Relaxed surfaces of KC3ON4H (P21/c)

Miller indices refer to the conventional cell with roughly a = 3.6 Å, b = 8.5 Å, c = 15.7 Å, beta = 107.2°. A slab's termination, or an adsorbate's site, needn't be the most stable one. Unless it was free, the lattice is the bulk crystal's, which may come from another functional.

A (001) slab (12 C, 4 H, 4 K, 16 N and 4 O atoms), relaxed in r2SCAN:
40
Lattice="3.648 0 0 0 8.4045 0 0 0 30.4928" pbc="T T F"
O 3.512 6.216 7.89
H 3.475 3.807 8.517
C 3.092 5.787 8.962
N 3.108 4.42 9.228
K 0.714 0.191 9.264
N 2.637 6.598 9.951
C 2.714 3.888 10.434
N 2.79 2.559 10.505
C 2.335 6.053 11.134
N 2.493 0.516 11.362
N 2.305 4.714 11.386
C 2.489 1.85 11.626
N 2.026 6.759 12.249
C 2.123 8.085 12.325
N 2.235 2.382 12.838
K 0.487 4.639 13.485
N 1.786 0.19 13.556
C 1.863 1.54 13.829
H 1.506 7.92 14.275
O 1.565 1.949 14.973
O 0.972 6.456 15.52
H 1.032 0.484 16.218
C 0.675 6.864 16.664
N 0.751 8.215 16.937
K 2.051 3.765 17.008
N 0.303 6.022 17.655
C 0.415 0.319 18.168
N 0.512 1.645 18.244
C 0.048 6.555 18.867
N 0.233 3.691 19.107
N 0.045 7.888 19.13
C 0.202 2.352 19.359
N 3.396 5.846 19.987
C 3.472 4.517 20.058
N 3.549 1.806 20.542
K 1.824 8.213 21.229
N 3.078 3.985 21.265
C 3.094 2.618 21.531
H 2.711 4.597 21.976
O 2.674 2.188 22.603

A (111) slab (48 C, 16 H, 16 K, 64 N and 16 O atoms), relaxed in r2SCAN with the first 63 atoms held:
160
Lattice="9.1621 0 0 3.3471 17.2618 0 0 0 27.2652" pbc="T T F"
N 7.157 3.128 11.403
C 5.981 8.948 11.535
N 5.453 10.195 11.545
K 8.011 11.585 11.553
H 4.642 12.458 11.593
C 8.427 0.839 11.725
H 3.952 14.591 11.667
K 9.745 15.464 11.706
N 12.302 16.854 11.715
K 2.633 2.784 11.894
N 7.252 6.659 11.856
C 8.379 3.125 12.044
H 7.763 5.785 12.018
N 4.692 15.222 11.992
N 7.219 8.971 12.098
C 4.386 16.56 12.073
N 9.022 1.947 12.213
O 6.176 13.521 12.21
C 7.845 7.822 12.287
C 5.947 14.746 12.313
O 8.868 4.211 12.426
N 1.964 0.146 12.486
N 6.881 15.618 12.756
N 9.025 7.646 12.871
C 6.517 16.912 12.872
N 3.931 0.647 13.383
C 9.786 8.643 13.382
N 9.422 9.936 13.497
O 4.088 4.082 13.828
N 1.83 8.146 13.768
C 10.356 10.808 13.941
C 5.112 0.471 13.967
N 3.934 6.346 14.041
O 10.127 12.034 14.044
H 5.193 2.508 14.236
C 4.577 5.168 14.21
C 2.756 8.995 14.181
N 9.084 16.583 14.156
N 2.449 10.332 14.262
N 5.704 1.634 14.397
K 1.162 5.508 14.36
C 4.529 7.454 14.529
N 4.001 8.7 14.539
K 6.558 10.09 14.547
H 3.189 10.964 14.587
H 11.662 13.096 14.661
K 8.293 13.969 14.7
N 10.85 15.359 14.708
C 10.322 16.606 14.719
K 1.18 1.289 14.888
N 5.799 5.164 14.85
C 6.927 1.63 15.038
H 6.311 4.29 15.012
N 3.24 13.727 14.986
N 5.767 7.476 15.092
C 2.933 15.065 15.067
N 7.57 0.452 15.207
O 4.724 12.026 15.204
C 6.392 6.327 15.281
C 4.495 13.251 15.307
O 7.416 2.716 15.42
N 3.859 15.913 15.48
N 5.429 14.123 15.75
N 5.334 13.211 7.475
C 4.035 12.631 7.752
O 2.939 13.151 7.782
N 4.521 11.345 7.945
C 5.768 11.915 7.852
H 5.722 14.004 7.98
N 6.798 9.269 8.113
N 7.007 11.627 8.08
O 6.832 6.995 8.222
C 7.791 3.444 8.295
H 5.592 16.173 8.33
N 8.512 2.311 8.368
C 7.393 8.084 8.416
K 4.211 8.599 8.393
C 7.465 10.38 8.407
K 9.518 12.992 8.422
H 8 5.47 8.505
N 1.26 1.111 8.635
N 8.506 4.586 8.572
C 0.676 2.355 8.696
K 4.857 4.146 8.69
K 11.248 17.009 8.727
O 7.79 15.122 8.846
N 6.252 16.794 8.771
C 2.512 0.85 8.973
C 9.816 4.63 9.004
N 8.663 8.121 8.969
N 8.67 10.451 9.021
N 1.342 3.469 9.052
C 7.515 16.317 9.08
H 9.177 7.246 9.156
O 1.161 5.732 9.34
C 9.274 9.3 9.317
N 3.412 1.672 9.502
N 8.395 17.172 9.642
C 4.62 1.174 9.87
N 10.454 9.148 9.906
C 2.067 10.145 10.401
N 5.352 2.138 10.47
N 10.861 11.436 10.529
N 3.276 9.646 10.771
O 5.53 5.574 10.86
C 6.553 1.964 11.005
C 2.64 12.306 10.965
N 5.382 7.841 11.056
O 11.577 13.533 11.073
N 7.181 0.813 11.184
C 6.024 6.661 11.228
C 4.205 10.491 11.189
H 6.644 4.003 11.256
K 2.625 6.953 11.335
N 3.894 11.827 11.284
N 7.583 6.153 15.839
C 5.056 15.41 15.875
C 8.359 7.143 16.347
N 5.827 16.392 16.4
N 8.01 8.44 16.468
N 9.558 6.626 16.719
O 2.622 2.486 16.94
C 8.949 9.283 16.946
C 7.002 16.206 16.982
N 2.458 4.753 17.149
C 10.499 7.45 17.148
O 8.723 10.51 17.114
H 3.759 0.983 17.187
N 10.202 8.792 17.236
N 7.612 15.043 17.228
C 3.128 3.589 17.27
N 4.272 0.106 17.36
K 8.719 4.133 17.417
C 3.093 5.889 17.543
N 2.577 7.138 17.5
H 10.949 9.418 17.548
K 6.795 12.418 17.713
N 4.413 3.594 17.786
K 5.164 8.47 17.789
H 10.218 11.553 17.799
C 8.853 15.099 17.766
C 5.546 0.127 17.891
H 4.951 2.727 17.898
N 9.361 13.824 17.9
K 12.04 17.185 17.855
N 4.356 5.909 18.032
O 3.295 10.509 17.981
N 11.722 14.388 18.008
O 6.097 1.212 18.126
N 10.957 12.21 18.087
C 10.613 13.541 18.083
N 9.514 16.195 18.11
C 5.003 4.764 18.169
C 3.114 11.707 18.204
N 4.086 12.553 18.646
N 6.238 4.692 18.675
C 3.615 13.781 18.701
C 6.748 5.85 19.027
N 7.3 6.837 19.328
N 3.479 14.877 19.337
